Relaxed structures: MgSc2Co

In MgSc2Co, one Sc atom in 16 was replaced by Zr or Hf. All runs used one cell of 32 atoms, in which the atoms and the lattice relaxed.

MgSc2Co (P4/mmm), spin-polarized, relaxed in PBEsol:
{"group": "P4/mmm", "cell": {"a": 3.105, "c": 7.856}, "sites": [["Co", "1d", 0.5, 0.5, 0.5], ["Mg", "1c", 0.5, 0.5, 0], ["Sc", "2g", 0, 0, 0.3087]]}

Zr substituting for Sc in MgSc2Co (P4/mmm), 1 in 16, spin-polarized, relaxed in r2SCAN:
{"group": "I4mm", "cell": {"a": 9.056, "c": 15.451}, "sites": [["Co", "8d", 0, 0.2467, 0.2487], ["Co", "8d", 0, 0.2503, 0.7504], ["Mg", "8d", 0, 0.2494, 0.0003], ["Mg", "8d", 0, 0.2504, 0.4999], ["Sc", "2a", 0, 0, 0.3497], ["Sc", "2a", 0, 0, 0.6524], ["Sc", "2a", 0, 0, 0.8484], ["Sc", "4b", 0, 0.5, 0.1527], ["Sc", "4b", 0, 0.5, 0.3482], ["Sc", "8c", 0.2484, 0.2484, 0.6518], ["Sc", "8c", 0.2498, 0.2498, 0.8477], ["Zr", "2a", 0, 0, 0.1525]]}

Zr substituting for Sc in MgSc2Co (P4/mmm), 1 in 16, spin-polarized, relaxed in PBEsol:
{"group": "I4mm", "cell": {"a": 8.778, "c": 15.754}, "sites": [["Co", "8d", 0, 0.246, 0.2488], ["Co", "8d", 0, 0.2505, 0.7504], ["Mg", "8d", 0, 0.249, 0.0005], ["Mg", "8d", 0, 0.2506, 0.4998], ["Sc", "2a", 0, 0, 0.3476], ["Sc", "2a", 0, 0, 0.6547], ["Sc", "2a", 0, 0, 0.8459], ["Sc", "4b", 0, 0.5, 0.1549], ["Sc", "4b", 0, 0.5, 0.3459], ["Sc", "8c", 0.2485, 0.2485, 0.6539], ["Sc", "8c", 0.2497, 0.2497, 0.8454], ["Zr", "2a", 0, 0, 0.1547]]}

Hf substituting for Sc in MgSc2Co (P4/mmm), 1 in 16, spin-polarized, relaxed in r2SCAN:
{"group": "I4mm", "cell": {"a": 9.046, "c": 15.446}, "sites": [["Co", "8d", 0, 0.2455, 0.2484], ["Co", "8d", 0, 0.2505, 0.7501], ["Hf", "2a", 0, 0, 0.154], ["Mg", "8d", 0, 0.2483, 0.0007], ["Mg", "8d", 0, 0.2509, 0.5001], ["Sc", "2a", 0, 0, 0.3499], ["Sc", "2a", 0, 0, 0.6522], ["Sc", "2a", 0, 0, 0.848], ["Sc", "4b", 0, 0.5, 0.1526], ["Sc", "4b", 0, 0.5, 0.3482], ["Sc", "8c", 0.2493, 0.2493, 0.6516], ["Sc", "8c", 0.2498, 0.2498, 0.8477]]}

Hf substituting for Sc in MgSc2Co (P4/mmm), 1 in 16, spin-polarized, relaxed in PBEsol:
{"group": "I4mm", "cell": {"a": 8.773, "c": 15.745}, "sites": [["Co", "8d", 0, 0.2453, 0.2485], ["Co", "8d", 0, 0.2508, 0.7502], ["Hf", "2a", 0, 0, 0.1561], ["Mg", "8d", 0, 0.2482, 0.0008], ["Mg", "8d", 0, 0.2509, 0.5], ["Sc", "2a", 0, 0, 0.3479], ["Sc", "2a", 0, 0, 0.6546], ["Sc", "2a", 0, 0, 0.8455], ["Sc", "4b", 0, 0.5, 0.1548], ["Sc", "4b", 0, 0.5, 0.3459], ["Sc", "8c", 0.2492, 0.2492, 0.6538], ["Sc", "8c", 0.2495, 0.2495, 0.8454]]}
